Relaxed structures from a DFT study of C on Si's site at the 90° Shockley partial in Si (Fd-3m)

They can include metastable forms and reference structures, such as a clean host or a free molecule. Learned potentials proposed many of the starting structures, and made any amorphous part.

Carriers that the clean core traps (Si576, charge -2, net moment 2 μB), relaxed in r2SCAN:
576
Lattice="18.8433 -18.9121 -0.0004 21.0148 18.9121 -0.0003 0 0 15.3992" pbc="T T T"
Si 16.454 -12.99 0.046
Si 23.084 -12.99 0.042
Si 18.669 -12.202 0.037
Si 25.257 -12.156 0.034
Si 11.927 -9.852 0.032
Si 14.164 -9.051 -0.001
Si 9.706 -5.788 0.046
Si 30.716 5.793 0.047
Si 26.258 9.059 0.001
Si 21.789 9.854 -0.002
Si 28.495 9.859 0.033
Si 15.168 12.168 0.035
Si 21.755 12.214 0.039
Si 17.341 13.003 0.043
Si 23.97 13.001 0.048
Si 21.008 -16.151 0.099
Si 16.553 -15.349 0.089
Si 7.477 -6.655 0.051
Si 9.699 -3.372 0.067
Si 31.773 -2.88 0.125
Si 5.068 -2.746 0.107
Si 35.356 2.758 0.104
Si 8.652 2.896 0.126
Si 30.724 3.377 0.066
Si 4.342 3.57 0.098
Si 32.945 6.662 0.05
Si 17.24 15.355 0.098
Si 23.871 15.36 0.091
Si 19.417 16.163 0.1
Si 37.945 -0.391 0.183
Si 2.484 0.404 0.187
Si 35.689 0.402 0.248
Si 4.74 -0.39 0.254
Si 31.325 -0.601 0.517
Si 9.098 0.617 0.527
Si 29.059 -0.605 1.446
Si 11.366 0.623 1.429
Si 15.751 -0.401 1.693
Si 24.666 0.411 1.703
Si 26.366 -5.918 1.845
Si 26.427 -3.578 1.807
Si 13.15 -3.478 1.824
Si 19.895 -3.54 1.827
Si 28.643 -2.89 1.788
Si 15.447 -2.744 1.819
Si 22.128 -2.729 1.817
Si 22.409 -0.38 1.759
Si 18.009 0.394 1.756
Si 18.296 2.742 1.816
Si 24.973 2.754 1.823
Si 11.783 2.906 1.784
Si 27.272 3.485 1.828
Si 13.999 3.591 1.802
Si 20.528 3.553 1.829
Si 14.059 5.93 1.842
Si 15.29 -9.841 1.928
Si 21.944 -9.842 1.916
Si 28.521 -9.796 1.864
Si 17.521 -9.056 1.916
Si 24.14 -9.033 1.906
Si 30.736 -6.785 1.861
Si 17.554 -6.693 1.874
Si 24.16 -6.688 1.866
Si 13.082 -5.857 1.879
Si 19.785 -5.898 1.866
Si 20.638 5.911 1.868
Si 27.339 5.864 1.882
Si 16.266 6.701 1.865
Si 22.87 6.705 1.877
Si 9.689 6.798 1.859
Si 16.284 9.045 1.906
Si 22.903 9.067 1.918
Si 11.905 9.81 1.865
Si 18.48 9.854 1.917
Si 25.133 9.851 1.93
Si 17.694 -16.141 2.022
Si 19.892 -15.349 2.016
Si 13.088 -13.02 1.98
Si 19.785 -12.993 1.968
Si 15.314 -12.212 1.965
Si 21.983 -12.196 1.961
Si 10.812 -9.027 1.959
Si 10.827 -6.623 1.959
Si 32.915 -5.979 1.965
Si 6.321 -5.884 1.981
Si 32.854 -3.647 2.036
Si 6.248 -3.511 2.019
Si 34.985 -2.756 2.033
Si 8.469 -2.648 2.028
Si 31.955 2.656 2.026
Si 5.441 2.77 2.034
Si 34.176 3.52 2.016
Si 7.571 3.661 2.038
Si 7.51 5.993 1.966
Si 29.595 6.629 1.959
Si 29.609 9.032 1.959
Si 18.441 12.209 1.962
Si 25.109 12.221 1.967
Si 20.639 13.005 1.97
Si 20.533 15.361 2.017
Si 22.731 16.154 2.023
Si 1.412 -0.398 2.106
Si 39.018 0.411 2.103
Si 34.62 -0.407 2.196
Si 5.808 0.422 2.204
Si 8.089 -0.309 2.386
Si 32.338 0.318 2.379
Si 12.384 -0.307 3.424
Si 28.035 0.315 3.439
Si 25.743 -0.387 3.605
Si 14.676 0.402 3.593
Si 29.646 -3.74 3.738
Si 16.549 -3.543 3.75
Si 23.195 -3.523 3.746
Si 18.807 -2.75 3.749
Si 25.417 -2.732 3.724
Si 12.028 -2.649 3.741
Si 19.085 -0.402 3.688
Si 21.333 0.413 3.69
Si 15.008 2.745 3.719
Si 28.392 2.657 3.746
Si 17.23 3.537 3.744
Si 10.78 3.755 3.734
Si 18.635 -9.842 3.846
Si 25.224 -9.821 3.836
Si 14.164 -9.051 3.849
Si 20.849 -9.046 3.836
Si 27.422 -9.046 3.791
Si 14.195 -6.672 3.808
Si 20.879 -6.687 3.796
Si 27.422 -6.725 3.774
Si 29.641 -6.046 3.775
Si 16.446 -5.905 3.794
Si 23.093 -5.88 3.786
Si 21.616 2.762 3.75
Si 23.873 3.554 3.754
Si 17.332 5.894 3.785
Si 23.975 5.914 3.798
Si 10.784 6.061 3.772
Si 13.004 6.737 3.772
Si 19.546 6.7 3.797
Si 26.228 6.68 3.811
Si 13.004 9.059 3.792
Si 19.575 9.059 3.837
Si 15.201 9.835 3.836
Si 21.789 9.854 3.848
Si 21.009 -16.15 3.949
Si 16.552 -15.349 3.938
Si 16.454 -12.99 3.896
Si 23.083 -12.99 3.892
Si 18.669 -12.202 3.887
Si 25.257 -12.156 3.884
Si 11.926 -9.853 3.882
Si 7.477 -6.655 3.901
Si 9.706 -5.787 3.896
Si 9.699 -3.371 3.917
Si 30.724 3.378 3.915
Si 4.342 3.57 3.948
Si 30.715 5.794 3.896
Si 32.945 6.661 3.9
Si 26.258 9.059 3.851
Si 28.495 9.859 3.883
Si 15.167 12.169 3.885
Si 21.755 12.214 3.889
Si 17.341 13.003 3.893
Si 23.97 13.001 3.898
Si 17.239 15.355 3.948
Si 23.871 15.361 3.941
Si 19.416 16.164 3.949
Si 31.775 -2.882 3.975
Si 5.068 -2.746 3.957
Si 37.947 -0.39 4.032
Si 2.483 0.404 4.037
Si 35.355 2.758 3.954
Si 8.652 2.896 3.976
Si 4.74 -0.39 4.104
Si 35.691 0.403 4.097
Si 31.324 -0.603 4.367
Si 9.098 0.617 4.376
Si 29.06 -0.604 5.296
Si 11.366 0.623 5.279
Si 15.751 -0.4 5.542
Si 28.643 -2.889 5.638
Si 22.409 -0.381 5.61
Si 18.009 0.394 5.605
Si 24.668 0.411 5.552
Si 11.784 2.906 5.633
Si 28.521 -9.797 5.714
Si 30.736 -6.785 5.711
Si 17.554 -6.694 5.724
Si 24.16 -6.687 5.715
Si 13.082 -5.856 5.728
Si 19.785 -5.899 5.716
Si 26.366 -5.917 5.694
Si 26.428 -3.577 5.657
Si 13.15 -3.477 5.673
Si 19.894 -3.541 5.678
Si 15.448 -2.744 5.669
Si 22.127 -2.73 5.668
Si 18.295 2.742 5.666
Si 24.975 2.755 5.673
Si 27.272 3.486 5.678
Si 13.999 3.591 5.652
Si 20.528 3.553 5.678
Si 14.06 5.931 5.692
Si 20.638 5.911 5.717
Si 27.339 5.865 5.732
Si 16.266 6.701 5.715
Si 22.869 6.705 5.727
Si 9.689 6.798 5.709
Si 11.905 9.81 5.715
Si 13.088 -13.02 5.83
Si 19.785 -12.993 5.818
Si 15.314 -12.212 5.815
Si 21.983 -12.196 5.81
Si 15.289 -9.842 5.778
Si 21.944 -9.841 5.766
Si 17.52 -9.056 5.766
Si 10.812 -9.026 5.808
Si 24.14 -9.032 5.756
Si 10.827 -6.623 5.809
Si 32.915 -5.979 5.816
Si 6.321 -5.884 5.831
Si 7.51 5.993 5.816
Si 29.595 6.629 5.809
Si 16.284 9.045 5.756
Si 29.61 9.033 5.808
Si 22.902 9.067 5.768
Si 18.48 9.854 5.767
Si 25.133 9.851 5.78
Si 18.441 12.209 5.812
Si 25.109 12.221 5.817
Si 20.639 13.005 5.82
Si 17.694 -16.141 5.871
Si 19.891 -15.349 5.865
Si 32.854 -3.647 5.887
Si 6.247 -3.511 5.869
Si 34.985 -2.756 5.883
Si 8.469 -2.648 5.878
Si 31.954 2.655 5.875
Si 5.441 2.77 5.884
Si 34.175 3.52 5.866
Si 7.571 3.661 5.888
Si 20.533 15.361 5.866
Si 22.731 16.154 5.873
Si 1.412 -0.397 5.956
Si 34.622 -0.408 6.044
Si 39.017 0.411 5.953
Si 5.808 0.423 6.053
Si 8.089 -0.309 6.236
Si 32.339 0.318 6.228
Si 12.384 -0.307 7.274
Si 28.036 0.316 7.287
Si 14.676 0.401 7.443
Si 19.084 -0.4 7.537
Si 25.743 -0.389 7.456
Si 21.332 0.414 7.54
Si 27.422 -9.046 7.641
Si 20.879 -6.688 7.646
Si 27.422 -6.725 7.623
Si 29.641 -6.047 7.624
Si 16.447 -5.904 7.644
Si 23.092 -5.881 7.636
Si 29.645 -3.741 7.588
Si 16.549 -3.543 7.6
Si 23.195 -3.524 7.596
Si 18.807 -2.75 7.598
Si 25.417 -2.732 7.574
Si 12.028 -2.649 7.59
Si 15.008 2.745 7.569
Si 28.394 2.658 7.595
Si 21.614 2.763 7.6
Si 17.23 3.536 7.594
Si 23.872 3.554 7.603
Si 10.78 3.755 7.584
Si 17.332 5.893 7.635
Si 23.975 5.915 7.647
Si 10.784 6.061 7.622
Si 13.004 6.738 7.622
Si 19.545 6.7 7.647
Si 13.004 9.059 7.641
Si 16.453 -12.99 7.746
Si 23.084 -12.99 7.742
Si 18.669 -12.202 7.737
Si 25.257 -12.156 7.734
Si 11.927 -9.852 7.732
Si 18.634 -9.842 7.696
Si 25.224 -9.821 7.685
Si 14.164 -9.051 7.699
Si 20.849 -9.046 7.686
Si 14.195 -6.671 7.658
Si 9.706 -5.788 7.746
Si 30.715 5.793 7.746
Si 26.227 6.68 7.661
Si 32.945 6.661 7.749
Si 19.575 9.058 7.687
Si 26.258 9.06 7.701
Si 15.201 9.834 7.686
Si 21.789 9.854 7.698
Si 28.495 9.859 7.732
Si 15.168 12.168 7.735
Si 21.755 12.214 7.739
Si 17.341 13.003 7.743
Si 23.97 13.001 7.748
Si 21.008 -16.151 7.799
Si 16.553 -15.35 7.788
Si 7.477 -6.655 7.751
Si 9.699 -3.372 7.766
Si 31.773 -2.881 7.824
Si 5.068 -2.746 7.806
Si 35.356 2.758 7.804
Si 8.652 2.896 7.826
Si 30.724 3.377 7.765
Si 4.341 3.57 7.798
Si 17.24 15.355 7.798
Si 23.871 15.36 7.791
Si 19.417 16.163 7.799
Si 37.945 -0.391 7.883
Si 2.484 0.404 7.887
Si 35.689 0.402 7.948
Si 4.74 -0.39 7.954
Si 31.324 -0.601 8.215
Si 9.098 0.617 8.226
Si 29.06 -0.605 9.145
Si 11.366 0.623 9.129
Si 15.751 -0.401 9.393
Si 24.666 0.411 9.403
Si 26.366 -5.918 9.544
Si 26.427 -3.578 9.507
Si 13.15 -3.478 9.524
Si 19.894 -3.54 9.527
Si 28.643 -2.89 9.488
Si 15.447 -2.744 9.519
Si 22.128 -2.729 9.517
Si 22.409 -0.38 9.458
Si 18.009 0.393 9.456
Si 18.296 2.742 9.516
Si 24.973 2.754 9.523
Si 11.783 2.906 9.483
Si 27.272 3.485 9.527
Si 13.999 3.591 9.502
Si 20.528 3.553 9.529
Si 14.059 5.93 9.542
Si 15.29 -9.841 9.628
Si 21.944 -9.842 9.616
Si 28.521 -9.796 9.564
Si 17.52 -9.056 9.616
Si 24.14 -9.033 9.605
Si 30.736 -6.785 9.561
Si 17.554 -6.693 9.574
Si 24.159 -6.688 9.565
Si 13.082 -5.858 9.578
Si 19.785 -5.898 9.566
Si 20.638 5.911 9.567
Si 27.338 5.864 9.581
Si 16.266 6.701 9.565
Si 22.869 6.705 9.577
Si 9.689 6.798 9.559
Si 16.284 9.045 9.606
Si 22.902 9.067 9.618
Si 11.905 9.81 9.564
Si 18.48 9.854 9.617
Si 25.133 9.851 9.63
Si 17.693 -16.141 9.721
Si 19.891 -15.349 9.715
Si 13.087 -13.021 9.68
Si 19.785 -12.993 9.668
Si 15.314 -12.212 9.665
Si 21.983 -12.196 9.66
Si 10.812 -9.027 9.658
Si 10.827 -6.623 9.659
Si 32.915 -5.979 9.665
Si 6.321 -5.884 9.681
Si 32.854 -3.647 9.736
Si 6.248 -3.512 9.719
Si 34.985 -2.756 9.732
Si 8.469 -2.648 9.727
Si 31.954 2.655 9.726
Si 5.441 2.77 9.733
Si 34.175 3.519 9.716
Si 7.571 3.661 9.738
Si 7.51 5.993 9.666
Si 29.594 6.628 9.659
Si 29.609 9.032 9.658
Si 18.441 12.209 9.661
Si 25.109 12.221 9.667
Si 20.639 13.005 9.67
Si 20.533 15.361 9.716
Si 22.731 16.154 9.723
Si 1.412 -0.397 9.806
Si 39.018 0.411 9.802
Si 34.62 -0.408 9.895
Si 5.808 0.422 9.903
Si 8.089 -0.309 10.086
Si 32.336 0.317 10.079
Si 12.383 -0.307 11.123
Si 28.035 0.315 11.138
Si 25.743 -0.387 11.305
Si 14.675 0.402 11.293
Si 29.646 -3.74 11.438
Si 16.549 -3.543 11.449
Si 23.195 -3.523 11.445
Si 18.807 -2.751 11.448
Si 25.417 -2.732 11.424
Si 12.028 -2.649 11.44
Si 19.084 -0.402 11.388
Si 21.333 0.413 11.389
Si 15.008 2.745 11.419
Si 28.393 2.657 11.445
Si 21.616 2.762 11.45
Si 17.23 3.537 11.444
Si 10.78 3.755 11.434
Si 18.634 -9.842 11.546
Si 25.224 -9.821 11.535
Si 14.164 -9.051 11.548
Si 20.849 -9.046 11.536
Si 27.422 -9.046 11.491
Si 14.195 -6.671 11.507
Si 20.879 -6.687 11.495
Si 27.422 -6.725 11.473
Si 29.641 -6.047 11.474
Si 16.447 -5.905 11.494
Si 23.093 -5.881 11.485
Si 23.872 3.553 11.454
Si 17.332 5.893 11.485
Si 23.975 5.914 11.497
Si 10.784 6.061 11.472
Si 13.004 6.737 11.472
Si 19.545 6.7 11.496
Si 26.227 6.68 11.51
Si 13.004 9.059 11.491
Si 19.575 9.059 11.537
Si 15.201 9.834 11.535
Si 21.789 9.854 11.547
Si 21.009 -16.15 11.648
Si 16.552 -15.35 11.638
Si 16.453 -12.99 11.595
Si 23.084 -12.99 11.592
Si 18.669 -12.202 11.587
Si 25.257 -12.156 11.584
Si 11.926 -9.853 11.582
Si 7.477 -6.655 11.6
Si 9.706 -5.787 11.596
Si 9.699 -3.372 11.616
Si 30.723 3.377 11.615
Si 4.342 3.57 11.648
Si 30.714 5.793 11.595
Si 32.944 6.661 11.6
Si 26.258 9.059 11.551
Si 28.495 9.859 11.582
Si 15.167 12.169 11.585
Si 21.755 12.214 11.589
Si 17.341 13.003 11.593
Si 23.97 13.001 11.597
Si 17.239 15.355 11.647
Si 23.871 15.36 11.64
Si 19.416 16.164 11.649
Si 31.775 -2.882 11.674
Si 5.068 -2.747 11.656
Si 37.946 -0.39 11.732
Si 2.484 0.404 11.737
Si 35.355 2.757 11.654
Si 8.652 2.896 11.676
Si 4.74 -0.39 11.804
Si 35.69 0.403 11.797
Si 31.324 -0.603 12.068
Si 9.098 0.617 12.076
Si 29.059 -0.604 12.996
Si 11.366 0.623 12.979
Si 15.751 -0.4 13.242
Si 28.643 -2.89 13.338
Si 22.409 -0.382 13.309
Si 18.008 0.394 13.305
Si 24.668 0.41 13.252
Si 11.784 2.906 13.333
Si 28.521 -9.797 13.414
Si 30.735 -6.785 13.41
Si 17.554 -6.694 13.424
Si 24.16 -6.688 13.415
Si 13.082 -5.857 13.428
Si 19.785 -5.899 13.416
Si 26.366 -5.917 13.394
Si 26.427 -3.577 13.356
Si 13.15 -3.477 13.373
Si 19.894 -3.541 13.377
Si 15.447 -2.744 13.368
Si 22.127 -2.73 13.367
Si 18.295 2.742 13.366
Si 24.975 2.755 13.373
Si 27.273 3.485 13.378
Si 13.999 3.591 13.352
Si 20.528 3.553 13.378
Si 14.06 5.931 13.392
Si 20.638 5.911 13.417
Si 27.339 5.864 13.431
Si 16.266 6.701 13.414
Si 22.869 6.705 13.427
Si 9.689 6.798 13.409
Si 11.905 9.81 13.414
Si 13.088 -13.02 13.53
Si 19.785 -12.993 13.518
Si 15.314 -12.212 13.514
Si 21.983 -12.196 13.51
Si 15.289 -9.842 13.478
Si 21.944 -9.841 13.466
Si 17.52 -9.056 13.466
Si 10.812 -9.026 13.508
Si 24.14 -9.033 13.455
Si 10.827 -6.623 13.509
Si 32.915 -5.979 13.515
Si 6.321 -5.884 13.531
Si 7.51 5.993 13.515
Si 29.595 6.629 13.509
Si 16.284 9.045 13.456
Si 29.61 9.032 13.508
Si 22.902 9.067 13.468
Si 18.48 9.854 13.467
Si 25.133 9.851 13.48
Si 18.441 12.209 13.511
Si 25.109 12.221 13.517
Si 20.639 13.005 13.52
Si 17.694 -16.141 13.571
Si 19.891 -15.349 13.565
Si 32.854 -3.647 13.587
Si 6.248 -3.512 13.568
Si 34.985 -2.756 13.582
Si 8.469 -2.648 13.577
Si 31.954 2.655 13.575
Si 5.441 2.77 13.583
Si 34.175 3.52 13.566
Si 7.571 3.661 13.588
Si 20.533 15.361 13.566
Si 22.731 16.154 13.573
Si 1.412 -0.397 13.655
Si 34.622 -0.408 13.744
Si 39.017 0.411 13.653
Si 5.808 0.423 13.753
Si 8.089 -0.309 13.936
Si 32.339 0.318 13.928
Si 12.384 -0.307 14.974
Si 28.036 0.316 14.987
Si 14.676 0.401 15.143
Si 19.084 -0.4 15.237
Si 25.743 -0.389 15.155
Si 21.332 0.414 15.239
Si 27.422 -9.046 15.341
Si 20.879 -6.688 15.345
Si 27.422 -6.725 15.323
Si 29.641 -6.047 15.324
Si 16.447 -5.904 15.344
Si 23.092 -5.881 15.336
Si 29.645 -3.741 15.287
Si 16.549 -3.543 15.3
Si 23.195 -3.525 15.296
Si 18.807 -2.75 15.298
Si 25.417 -2.732 15.274
Si 12.028 -2.649 15.29
Si 15.008 2.745 15.269
Si 28.394 2.658 15.295
Si 21.614 2.763 15.3
Si 17.23 3.537 15.294
Si 23.873 3.554 15.303
Si 10.78 3.755 15.283
Si 17.332 5.893 15.335
Si 23.976 5.915 15.347
Si 10.784 6.061 15.322
Si 13.004 6.738 15.321
Si 19.546 6.7 15.346
Si 13.004 9.059 15.341
Si 18.635 -9.842 15.396
Si 25.224 -9.821 15.385
Si 20.849 -9.046 15.386
Si 14.195 -6.671 15.357
Si 26.227 6.68 15.361
Si 19.575 9.058 15.387
Si 15.201 9.834 15.385
